Relaxed structures from a DFT study of an adatom of O on free-standing monolayer phosphorene

They can include metastable forms and reference structures, such as a clean host or a free molecule. Learned potentials proposed many of the starting structures, and made any amorphous part.

A slab (OP144, charge -1, net moment 1 μB), relaxed in r2SCAN+rVV10:
145
Lattice="19.7268 0 0 0 27.5215 0 0 0 18" pbc="T T F"
P 0 8.742 7.32
P 3.291 8.742 7.324
P 6.58 8.744 7.331
P 9.864 8.741 7.335
P 13.147 8.744 7.331
P 16.436 8.742 7.325
P 1.645 11.887 7.297
P 4.935 11.887 7.303
P 8.221 11.885 7.309
P 11.506 11.885 7.309
P 14.792 11.886 7.303
P 18.082 11.887 7.297
P 0 13.357 7.305
P 3.29 13.357 7.309
P 6.579 13.357 7.315
P 9.864 13.356 7.32
P 13.149 13.357 7.315
P 16.437 13.357 7.309
P 0 4.154 7.45
P 3.298 4.153 7.445
P 16.429 4.153 7.445
P 1.646 7.273 7.358
P 4.937 7.274 7.36
P 8.221 7.271 7.366
P 11.506 7.271 7.366
P 14.79 7.274 7.36
P 18.081 7.273 7.359
P 1.644 16.494 7.368
P 4.933 16.492 7.371
P 8.222 16.488 7.376
P 11.505 16.488 7.376
P 14.794 16.492 7.371
P 18.083 16.494 7.368
P 0 17.963 7.409
P 3.289 17.962 7.408
P 6.579 17.958 7.411
P 9.864 17.958 7.413
P 13.148 17.958 7.411
P 16.438 17.962 7.409
P 1.646 2.686 7.502
P 4.935 2.676 7.505
P 8.221 2.676 7.499
P 11.505 2.676 7.499
P 14.792 2.676 7.505
P 18.082 2.685 7.503
P 6.578 4.143 7.457
P 9.863 4.145 7.455
P 13.149 4.143 7.457
P 1.634 21.08 7.505
P 4.936 21.064 7.49
P 8.222 21.07 7.496
P 11.505 21.07 7.496
P 14.791 21.065 7.491
P 18.092 21.08 7.506
P 3.291 22.533 7.522
P 6.577 22.534 7.524
P 9.864 22.539 7.528
P 13.15 22.535 7.526
P 16.436 22.533 7.524
P 0 27.077 7.525
P 0 22.557 7.563
P 1.652 25.627 7.626
P 4.931 25.635 7.574
P 8.22 25.634 7.564
P 11.507 25.634 7.565
P 14.795 25.634 7.576
P 18.074 25.627 7.628
P 3.286 27.101 7.575
P 6.576 27.1 7.561
P 9.863 27.101 7.559
P 13.151 27.1 7.562
P 16.44 27.1 7.576
P 0 9.598 9.402
P 3.288 9.598 9.407
P 6.575 9.597 9.416
P 9.864 9.597 9.42
P 13.152 9.597 9.416
P 16.439 9.598 9.407
P 1.644 11.063 9.393
P 4.932 11.064 9.4
P 8.219 11.063 9.407
P 11.508 11.063 9.407
P 14.795 11.064 9.4
P 18.083 11.063 9.393
P 0 14.152 9.411
P 3.288 14.152 9.415
P 6.574 14.152 9.423
P 9.863 14.151 9.428
P 13.153 14.152 9.423
P 16.439 14.152 9.415
P 1.644 15.618 9.442
P 4.931 15.619 9.447
P 14.796 15.619 9.447
P 18.083 15.618 9.442
P 0 0.515 9.539
P 0 5.043 9.514
P 3.291 5.039 9.513
P 6.576 5.034 9.526
P 9.863 5.031 9.527
P 13.151 5.033 9.526
P 16.437 5.039 9.513
P 1.647 6.507 9.474
P 4.935 6.504 9.477
P 8.22 6.5 9.484
P 11.507 6.5 9.484
P 14.792 6.504 9.478
P 18.08 6.507 9.475
P 8.219 15.618 9.454
P 11.508 15.618 9.454
P 0 18.726 9.528
P 3.289 18.726 9.526
P 6.576 18.725 9.529
P 9.863 18.726 9.532
P 13.15 18.725 9.53
P 16.438 18.725 9.527
P 6.58 0.434 9.646
P 9.863 0.432 9.645
P 13.146 0.434 9.647
P 1.696 1.948 9.63
P 4.938 1.904 9.625
P 8.222 1.904 9.617
P 11.504 1.904 9.617
P 14.788 1.905 9.626
P 18.03 1.948 9.63
P 1.645 20.194 9.574
P 4.933 20.194 9.565
P 8.22 20.194 9.571
P 11.507 20.194 9.571
P 14.794 20.194 9.566
P 18.082 20.193 9.574
P 3.294 23.309 9.63
P 6.577 23.326 9.636
P 9.863 23.328 9.639
P 13.149 23.325 9.637
P 16.433 23.309 9.632
P 3.301 0.428 9.658
P 16.425 0.429 9.658
P 0.001 23.333 9.683
P 1.664 24.793 9.72
P 4.929 24.789 9.661
P 8.219 24.798 9.656
P 11.508 24.797 9.657
P 14.797 24.789 9.663
P 18.063 24.793 9.722
O 0 27.105 10.703

A slab (OP144, charge -2), relaxed in r2SCAN+rVV10:
145
Lattice="19.7268 0 0 0 27.5215 0 0 0 18" pbc="T T F"
P 8.219 2.704 7.444
P 11.506 2.698 7.446
P 14.792 2.703 7.448
P 6.576 4.172 7.432
P 9.864 4.169 7.43
P 13.147 4.168 7.432
P 16.435 4.172 7.434
P 1.642 7.281 7.408
P 4.93 7.282 7.402
P 8.221 7.287 7.396
P 11.506 7.286 7.396
P 14.79 7.286 7.399
P 18.081 7.282 7.405
P -0.002 8.749 7.387
P 3.285 8.749 7.386
P 6.574 8.751 7.381
P 9.864 8.756 7.381
P 13.148 8.755 7.383
P 16.437 8.751 7.385
P 1.641 11.876 7.359
P 4.931 11.876 7.358
P 8.221 11.877 7.359
P 11.506 11.877 7.362
P 14.791 11.876 7.362
P 18.079 11.876 7.361
P 3.286 13.344 7.354
P 6.576 13.344 7.354
P 9.864 13.346 7.357
P 13.148 13.346 7.359
P 16.435 13.344 7.358
P 19.724 13.344 7.356
P 1.641 16.471 7.361
P 4.932 16.472 7.361
P 8.223 16.468 7.362
P 11.506 16.471 7.365
P 14.789 16.468 7.366
P 18.078 16.472 7.365
P 3.287 17.939 7.379
P 6.58 17.936 7.374
P 9.864 17.939 7.376
P 13.148 17.94 7.378
P 16.432 17.937 7.379
P 19.723 17.939 7.384
P 1.64 21.052 7.423
P 4.939 21.053 7.41
P 8.221 21.065 7.415
P 11.506 21.063 7.413
P 14.791 21.065 7.423
P 18.07 21.054 7.417
P 3.286 22.52 7.449
P 6.577 22.53 7.442
P 9.864 22.532 7.433
P 13.148 22.533 7.437
P 1.642 2.679 7.5
P 4.932 2.703 7.455
P 18.078 2.702 7.459
P 0.007 4.156 7.457
P 3.276 4.156 7.456
P 16.434 22.531 7.452
P 19.723 22.522 7.455
P 4.929 25.645 7.489
P 8.218 25.646 7.465
P 11.506 25.643 7.461
P 14.793 25.645 7.473
P 18.082 25.642 7.496
P 1.641 25.667 7.458
P 3.294 27.119 7.544
P 6.574 27.112 7.483
P 9.863 27.112 7.466
P 13.149 27.111 7.469
P 16.438 27.109 7.489
P 19.715 27.118 7.544
P 3.29 5.018 9.54
P 6.578 5.017 9.526
P 9.863 5.017 9.526
P 13.147 5.016 9.528
P 16.433 5.016 9.529
P 19.722 5.017 9.542
P 1.643 6.483 9.52
P 4.935 6.485 9.513
P 8.221 6.485 9.509
P 11.505 6.484 9.51
P 14.79 6.484 9.512
P 18.077 6.484 9.516
P 3.288 9.597 9.477
P 6.575 9.596 9.476
P 9.861 9.596 9.48
P 13.149 9.596 9.482
P 16.436 9.596 9.481
P 19.724 9.598 9.479
P 1.643 11.063 9.465
P 4.932 11.063 9.465
P 8.218 11.063 9.467
P 11.505 11.063 9.472
P 14.792 11.063 9.471
P 18.079 11.063 9.469
P 3.288 14.169 9.455
P 6.575 14.168 9.457
P 9.862 14.169 9.462
P 13.149 14.169 9.465
P 16.435 14.168 9.462
P 19.724 14.17 9.457
P 1.643 15.635 9.458
P 4.932 15.635 9.459
P 8.218 15.636 9.463
P 11.505 15.635 9.468
P 14.792 15.636 9.467
P 18.079 15.634 9.463
P 3.291 18.735 9.49
P 6.58 18.738 9.487
P 9.863 18.742 9.49
P 13.147 18.742 9.493
P 16.431 18.738 9.494
P 19.721 18.735 9.495
P 1.643 20.198 9.509
P 4.936 20.203 9.5
P 8.22 20.209 9.508
P 11.505 20.21 9.508
P 14.79 20.209 9.516
P 18.076 20.203 9.506
P 9.865 23.333 9.548
P 1.643 24.712 9.479
P 3.31 0.429 9.644
P 6.576 0.433 9.58
P 9.862 0.424 9.567
P 13.147 0.424 9.57
P 16.434 0.432 9.586
P 19.702 0.429 9.644
P 1.643 1.884 9.618
P 4.941 1.912 9.562
P 8.222 1.894 9.557
P 11.504 1.892 9.558
P 14.787 1.894 9.561
P 18.07 1.911 9.567
P 3.345 23.284 9.569
P 6.585 23.329 9.56
P 13.144 23.333 9.552
P 16.425 23.331 9.569
P 19.668 23.284 9.578
P 4.948 24.804 9.582
P 8.223 24.8 9.563
P 11.504 24.804 9.561
P 14.785 24.801 9.571
P 18.063 24.804 9.59
O 1.647 25.64 10.646

A slab (OP144, charge -2), relaxed in r2SCAN+rVV10:
145
Lattice="19.7268 0 0 0 27.5215 0 0 0 18" pbc="T T F"
P 8.221 2.699 7.445
P 11.505 2.699 7.445
P 0 4.178 7.446
P 3.298 4.177 7.436
P 6.579 4.167 7.441
P 9.863 4.169 7.436
P 13.148 4.167 7.441
P 16.429 4.177 7.436
P 1.645 7.286 7.422
P 4.936 7.287 7.416
P 8.221 7.284 7.415
P 11.505 7.284 7.415
P 14.79 7.287 7.415
P 18.081 7.286 7.422
P 0 8.753 7.404
P 3.29 8.752 7.404
P 6.58 8.755 7.403
P 9.863 8.752 7.403
P 13.146 8.755 7.403
P 16.436 8.752 7.404
P 1.644 11.871 7.385
P 4.933 11.871 7.383
P 8.22 11.87 7.382
P 11.506 11.87 7.382
P 14.793 11.871 7.383
P 18.082 11.871 7.385
P 0 13.339 7.378
P 3.289 13.338 7.377
P 6.578 13.338 7.375
P 9.863 13.338 7.375
P 13.148 13.338 7.375
P 16.437 13.338 7.377
P 1.643 16.464 7.376
P 4.932 16.462 7.372
P 8.221 16.458 7.369
P 11.505 16.458 7.369
P 14.794 16.462 7.371
P 18.083 16.464 7.376
P 0 17.933 7.384
P 3.288 17.931 7.38
P 6.578 17.927 7.373
P 9.863 17.928 7.371
P 13.148 17.927 7.373
P 16.438 17.931 7.379
P 4.934 21.048 7.392
P 14.792 21.048 7.392
P 1.634 21.063 7.415
P 8.221 21.052 7.391
P 11.505 21.052 7.391
P 18.092 21.063 7.415
P 3.29 22.518 7.414
P 6.577 22.518 7.404
P 9.863 22.523 7.403
P 13.149 22.518 7.404
P 16.436 22.518 7.414
P 8.22 25.641 7.437
P 11.506 25.641 7.437
P 0 27.087 7.444
P 9.863 27.11 7.443
P 1.645 2.709 7.463
P 4.935 2.701 7.457
P 14.791 2.701 7.457
P 18.081 2.709 7.463
P 0 22.542 7.457
P 1.652 25.634 7.515
P 4.931 25.641 7.456
P 14.795 25.641 7.455
P 18.074 25.634 7.515
P 3.287 27.108 7.473
P 6.575 27.107 7.451
P 13.151 27.107 7.451
P 16.439 27.108 7.472
P 0 0.501 9.473
P 0 5.017 9.537
P 3.293 5.012 9.532
P 6.578 5.008 9.54
P 9.863 5.007 9.537
P 13.148 5.008 9.54
P 16.433 5.012 9.532
P 1.649 6.48 9.53
P 4.937 6.479 9.527
P 8.221 6.476 9.527
P 11.505 6.476 9.527
P 14.789 6.479 9.526
P 18.077 6.481 9.53
P 0 9.593 9.499
P 3.29 9.593 9.501
P 6.577 9.592 9.502
P 9.863 9.592 9.503
P 13.149 9.592 9.502
P 16.436 9.593 9.5
P 1.645 11.059 9.491
P 4.934 11.06 9.492
P 8.22 11.059 9.494
P 11.506 11.059 9.493
P 14.792 11.06 9.491
P 18.081 11.059 9.491
P 0 14.169 9.477
P 3.29 14.169 9.477
P 6.576 14.169 9.477
P 9.863 14.169 9.478
P 13.15 14.169 9.477
P 16.436 14.169 9.477
P 1.645 15.635 9.476
P 4.933 15.637 9.474
P 8.22 15.636 9.475
P 11.506 15.636 9.475
P 14.793 15.637 9.474
P 18.081 15.635 9.476
P 0 18.745 9.49
P 3.292 18.744 9.485
P 6.579 18.744 9.481
P 9.863 18.744 9.48
P 13.148 18.744 9.48
P 16.434 18.744 9.485
P 1.647 20.21 9.503
P 4.936 20.211 9.489
P 8.221 20.211 9.49
P 11.505 20.211 9.49
P 14.79 20.211 9.489
P 18.079 20.21 9.503
P 3.299 23.306 9.522
P 6.58 23.324 9.518
P 9.863 23.327 9.516
P 13.146 23.324 9.518
P 16.427 23.306 9.522
P 4.933 24.784 9.547
P 8.22 24.794 9.533
P 11.506 24.794 9.533
P 14.793 24.784 9.547
P 3.305 0.408 9.574
P 6.582 0.411 9.556
P 9.863 0.409 9.551
P 13.144 0.411 9.556
P 16.421 0.408 9.573
P 1.702 1.928 9.577
P 4.943 1.882 9.567
P 8.224 1.879 9.553
P 11.502 1.879 9.553
P 14.783 1.882 9.567
P 18.025 1.928 9.577
P 0 23.333 9.576
P 1.668 24.787 9.609
P 18.058 24.787 9.609
O 0 27.083 10.631

A slab (OP144, charge -2), relaxed in r2SCAN+rVV10:
145
Lattice="19.7268 0 0 0 27.5215 0 0 0 18" pbc="T T F"
P 1.645 2.715 7.441
P 4.936 2.707 7.435
P 8.222 2.705 7.424
P 11.505 2.705 7.423
P 14.791 2.707 7.435
P 18.082 2.715 7.441
P 0 4.184 7.418
P 3.298 4.183 7.409
P 6.579 4.173 7.415
P 9.864 4.175 7.409
P 13.148 4.173 7.414
P 16.429 4.183 7.409
P 1.645 7.297 7.393
P 4.937 7.299 7.387
P 8.221 7.296 7.386
P 11.506 7.296 7.386
P 14.79 7.299 7.387
P 18.082 7.298 7.393
P 0 8.765 7.378
P 3.291 8.764 7.379
P 6.58 8.768 7.378
P 9.863 8.764 7.379
P 13.147 8.768 7.378
P 16.437 8.764 7.378
P 1.645 11.887 7.374
P 4.934 11.887 7.373
P 8.221 11.886 7.373
P 11.506 11.886 7.373
P 14.793 11.887 7.373
P 18.082 11.887 7.374
P 0 13.355 7.375
P 3.289 13.354 7.375
P 6.578 13.354 7.374
P 9.863 13.354 7.375
P 13.149 13.354 7.374
P 16.438 13.354 7.375
P 1.644 16.477 7.39
P 4.933 16.476 7.387
P 8.222 16.472 7.385
P 11.505 16.472 7.385
P 14.794 16.476 7.386
P 18.083 16.477 7.39
P 0 17.946 7.403
P 3.288 17.945 7.399
P 6.579 17.94 7.393
P 9.863 17.941 7.392
P 13.148 17.94 7.393
P 16.439 17.944 7.399
P 1.635 21.071 7.436
P 4.935 21.055 7.414
P 8.222 21.059 7.413
P 11.505 21.059 7.413
P 14.792 21.055 7.413
P 18.092 21.071 7.436
P 3.291 22.525 7.432
P 6.577 22.525 7.423
P 9.863 22.53 7.422
P 13.15 22.525 7.422
P 16.436 22.525 7.432
P 8.22 25.644 7.441
P 11.507 25.644 7.441
P 0 27.09 7.44
P 6.576 27.111 7.446
P 9.863 27.113 7.438
P 13.151 27.111 7.446
P 0 22.549 7.474
P 1.653 25.638 7.519
P 4.932 25.644 7.46
P 14.795 25.644 7.459
P 18.075 25.638 7.519
P 3.287 27.112 7.468
P 16.44 27.112 7.468
P 6.583 0.427 9.546
P 9.864 0.424 9.541
P 13.144 0.427 9.546
P 0 0.517 9.464
P 4.943 1.898 9.549
P 8.224 1.895 9.535
P 11.503 1.895 9.535
P 14.784 1.898 9.549
P 0 5.028 9.508
P 3.294 5.023 9.503
P 6.578 5.019 9.512
P 9.864 5.017 9.508
P 13.149 5.019 9.512
P 16.433 5.023 9.503
P 1.649 6.491 9.5
P 4.938 6.489 9.497
P 8.221 6.486 9.498
P 11.506 6.486 9.498
P 14.789 6.489 9.497
P 18.078 6.491 9.5
P 0 9.597 9.476
P 3.291 9.597 9.478
P 6.577 9.596 9.481
P 9.864 9.597 9.483
P 13.15 9.596 9.481
P 16.436 9.597 9.478
P 1.645 11.063 9.476
P 4.934 11.064 9.477
P 8.22 11.064 9.48
P 11.507 11.064 9.48
P 14.793 11.064 9.477
P 18.082 11.063 9.476
P 0 14.173 9.479
P 3.29 14.173 9.48
P 6.577 14.173 9.481
P 9.864 14.173 9.483
P 13.15 14.173 9.481
P 16.437 14.173 9.479
P 1.645 15.639 9.486
P 4.934 15.641 9.486
P 8.22 15.64 9.487
P 11.507 15.64 9.487
P 14.793 15.641 9.485
P 18.082 15.639 9.486
P 0 18.754 9.511
P 3.292 18.752 9.506
P 6.579 18.752 9.503
P 9.864 18.752 9.502
P 13.148 18.752 9.502
P 16.435 18.752 9.506
P 1.647 20.219 9.525
P 4.936 20.22 9.512
P 8.221 20.22 9.513
P 11.506 20.22 9.513
P 14.791 20.22 9.512
P 18.08 20.219 9.525
P 3.299 23.32 9.538
P 6.581 23.339 9.534
P 9.864 23.341 9.532
P 13.146 23.339 9.534
P 16.428 23.32 9.537
P 8.221 24.809 9.542
P 11.507 24.809 9.542
P 3.306 0.424 9.564
P 16.421 0.424 9.564
P 1.702 1.944 9.559
P 18.025 1.944 9.559
P 0 23.347 9.591
P 1.668 24.802 9.617
P 4.934 24.799 9.556
P 14.793 24.799 9.556
P 18.059 24.802 9.617
O 0 27.106 10.627

A slab (OP144, charge -2, net moment 2 μB), relaxed in r2SCAN+rVV10:
145
Lattice="19.7268 0 0 0 27.5215 0 0 0 18" pbc="T T F"
P 4.934 2.707 7.448
P 8.216 2.709 7.447
P 11.512 2.708 7.447
P 14.792 2.706 7.45
P 3.301 4.185 7.434
P 6.572 4.175 7.442
P 9.864 4.174 7.446
P 13.154 4.176 7.442
P 16.424 4.185 7.438
P 1.65 7.294 7.435
P 4.935 7.292 7.422
P 8.216 7.292 7.433
P 11.512 7.292 7.432
P 14.791 7.292 7.424
P 18.077 7.295 7.437
P 0.001 8.758 7.426
P 3.295 8.761 7.418
P 6.574 8.763 7.419
P 9.864 8.756 7.428
P 13.153 8.763 7.419
P 16.431 8.761 7.42
P 1.649 11.877 7.411
P 4.932 11.875 7.402
P 8.216 11.876 7.411
P 11.512 11.875 7.411
P 14.793 11.874 7.403
P 18.078 11.878 7.412
P 0.001 13.342 7.408
P 3.293 13.345 7.399
P 6.572 13.344 7.399
P 9.864 13.34 7.407
P 13.154 13.344 7.399
P 16.433 13.344 7.401
P 1.647 16.466 7.4
P 4.931 16.462 7.388
P 8.216 16.461 7.394
P 11.512 16.46 7.394
P 14.795 16.462 7.39
P 18.08 16.466 7.402
P 0.001 17.932 7.405
P 3.291 17.933 7.393
P 6.573 17.929 7.388
P 9.864 17.926 7.393
P 13.154 17.93 7.389
P 16.435 17.933 7.395
P 4.933 21.046 7.389
P 14.793 21.046 7.391
P 1.638 21.065 7.419
P 8.217 21.054 7.395
P 11.511 21.054 7.395
P 18.089 21.065 7.421
P 3.294 22.519 7.404
P 6.571 22.519 7.397
P 9.865 22.521 7.404
P 13.156 22.52 7.398
P 16.432 22.518 7.407
P 4.93 25.645 7.437
P 8.215 25.649 7.428
P 11.514 25.649 7.428
P 14.795 25.645 7.439
P 0.001 27.089 7.431
P 6.569 27.116 7.439
P 9.864 27.114 7.439
P 13.157 27.116 7.439
P 1.65 2.717 7.46
P 18.077 2.718 7.461
P 0.001 4.182 7.451
P 0 22.542 7.456
P 1.656 25.638 7.503
P 18.071 25.64 7.506
P 3.289 27.114 7.459
P 16.437 27.114 7.462
P 6.575 0.412 9.549
P 9.864 0.412 9.537
P 0.002 0.503 9.457
P 8.219 1.879 9.545
P 11.508 1.88 9.547
P 0.001 5.018 9.537
P 3.297 5.011 9.542
P 6.571 5.009 9.548
P 9.864 5.01 9.538
P 16.43 5.012 9.542
P 1.653 6.48 9.537
P 4.934 6.481 9.542
P 8.216 6.475 9.535
P 11.511 6.476 9.537
P 14.791 6.481 9.544
P 18.076 6.48 9.537
P 0.001 9.596 9.514
P 3.294 9.593 9.524
P 6.571 9.593 9.524
P 9.864 9.596 9.519
P 13.155 9.593 9.527
P 16.433 9.593 9.524
P 1.65 11.06 9.513
P 4.932 11.063 9.52
P 8.215 11.06 9.513
P 11.512 11.061 9.515
P 14.794 11.063 9.521
P 18.078 11.059 9.512
P 0.001 14.177 9.498
P 3.294 14.173 9.505
P 6.571 14.174 9.504
P 9.864 14.176 9.498
P 13.155 14.174 9.506
P 16.433 14.174 9.505
P 1.65 15.64 9.499
P 4.931 15.644 9.502
P 8.216 15.64 9.495
P 11.511 15.641 9.496
P 14.794 15.644 9.504
P 18.078 15.64 9.498
P 0.001 18.756 9.5
P 3.295 18.753 9.501
P 6.573 18.753 9.495
P 9.864 18.756 9.487
P 13.153 18.753 9.497
P 16.432 18.753 9.501
P 1.651 20.22 9.509
P 4.934 20.223 9.5
P 8.217 20.22 9.491
P 11.51 20.221 9.493
P 14.792 20.223 9.502
P 18.077 20.219 9.51
P 3.301 23.313 9.516
P 6.575 23.332 9.511
P 9.864 23.337 9.503
P 13.151 23.331 9.514
P 16.426 23.314 9.517
P 4.931 24.793 9.54
P 8.216 24.8 9.518
P 11.511 24.801 9.52
P 14.795 24.793 9.541
P 3.307 0.407 9.569
P 13.15 0.412 9.552
P 16.42 0.409 9.57
P 1.704 1.927 9.571
P 4.939 1.884 9.568
P 14.786 1.884 9.569
P 18.025 1.927 9.57
P 13.154 5.008 9.55
P 0.001 23.341 9.566
P 1.671 24.794 9.598
P 18.058 24.794 9.599
O 0.001 27.081 10.612

A slab (OP144), relaxed in rev-vdW-DF2:
145
Lattice="19.8523 0 0 0 27.2467 0 0 0 18" pbc="T T F"
P 1.656 7.201 7.447
P 4.965 7.201 7.44
P 8.272 7.199 7.439
P 11.58 7.199 7.439
P 14.887 7.201 7.44
P 18.196 7.201 7.447
P 0 8.693 7.432
P 3.31 8.694 7.433
P 6.62 8.695 7.432
P 9.926 8.693 7.433
P 13.233 8.695 7.432
P 16.542 8.694 7.433
P 1.654 11.743 7.431
P 4.962 11.742 7.429
P 8.271 11.742 7.427
P 11.581 11.742 7.427
P 14.89 11.742 7.429
P 18.198 11.743 7.431
P 0 13.236 7.428
P 3.308 13.236 7.427
P 6.617 13.235 7.426
P 9.926 13.235 7.426
P 13.235 13.235 7.426
P 16.544 13.236 7.427
P 1.652 16.287 7.441
P 4.96 16.285 7.435
P 8.272 16.28 7.431
P 11.581 16.28 7.431
P 14.892 16.285 7.435
P 18.2 16.287 7.441
P 0 17.782 7.448
P 3.306 17.78 7.442
P 6.618 17.775 7.436
P 9.926 17.773 7.434
P 13.234 17.775 7.436
P 16.546 17.78 7.442
P 8.272 20.822 7.448
P 11.581 20.822 7.448
P 0 26.815 7.411
P 1.657 2.667 7.478
P 4.963 2.655 7.474
P 8.272 2.653 7.464
P 11.58 2.653 7.464
P 14.889 2.654 7.475
P 18.195 2.667 7.478
P 6.618 4.146 7.458
P 9.926 4.148 7.454
P 13.234 4.146 7.458
P 0 4.16 7.456
P 3.319 4.162 7.452
P 16.534 4.162 7.452
P 1.64 20.835 7.479
P 4.963 20.813 7.451
P 14.889 20.813 7.451
P 18.213 20.835 7.479
P 0 22.344 7.519
P 3.309 22.308 7.46
P 6.614 22.312 7.457
P 9.926 22.316 7.455
P 13.238 22.312 7.457
P 16.543 22.308 7.461
P 4.961 25.36 7.489
P 8.27 25.363 7.471
P 11.582 25.363 7.471
P 14.892 25.36 7.489
P 3.303 26.85 7.497
P 6.614 26.855 7.479
P 9.926 26.856 7.473
P 13.238 26.855 7.479
P 16.549 26.851 7.497
P 1.664 25.344 7.555
P 18.189 25.344 7.554
P 0 0.487 9.463
P 3.322 0.388 9.618
P 6.622 0.392 9.602
P 9.926 0.39 9.597
P 13.23 0.392 9.602
P 16.531 0.388 9.618
P 1.705 1.932 9.619
P 4.97 1.888 9.606
P 8.275 1.886 9.593
P 11.577 1.886 9.593
P 14.882 1.887 9.606
P 18.147 1.931 9.619
P 0 4.945 9.574
P 3.313 4.945 9.572
P 6.619 4.939 9.578
P 9.926 4.937 9.575
P 13.233 4.939 9.578
P 16.54 4.945 9.572
P 1.657 6.437 9.575
P 4.968 6.436 9.569
P 8.273 6.432 9.568
P 11.579 6.432 9.568
P 14.884 6.436 9.569
P 18.196 6.437 9.575
P 0 9.476 9.554
P 3.31 9.476 9.556
P 6.618 9.476 9.555
P 9.926 9.476 9.556
P 13.234 9.476 9.555
P 16.543 9.476 9.556
P 1.654 10.968 9.556
P 4.964 10.969 9.555
P 8.272 10.969 9.553
P 11.58 10.969 9.553
P 14.888 10.969 9.555
P 18.198 10.968 9.557
P 0 14.008 9.555
P 3.309 14.009 9.554
P 6.617 14.009 9.552
P 9.926 14.007 9.552
P 13.235 14.009 9.552
P 16.543 14.009 9.554
P 1.655 15.501 9.563
P 4.963 15.502 9.558
P 8.272 15.501 9.555
P 11.58 15.501 9.555
P 14.889 15.502 9.558
P 18.198 15.501 9.563
P 0 18.543 9.58
P 3.31 18.543 9.572
P 6.62 18.541 9.564
P 9.926 18.542 9.562
P 13.233 18.541 9.564
P 16.542 18.543 9.572
P 1.656 20.036 9.596
P 4.966 20.035 9.574
P 8.273 20.035 9.569
P 11.58 20.035 9.569
P 14.887 20.035 9.574
P 18.196 20.036 9.596
P 3.316 23.059 9.589
P 6.621 23.079 9.587
P 9.926 23.083 9.584
P 13.232 23.079 9.587
P 16.536 23.059 9.589
P 4.961 24.563 9.607
P 8.272 24.575 9.592
P 11.581 24.575 9.592
P 14.891 24.563 9.607
P 0 23.087 9.665
P 1.679 24.571 9.691
P 18.174 24.571 9.69
O 0.001 26.733 10.589
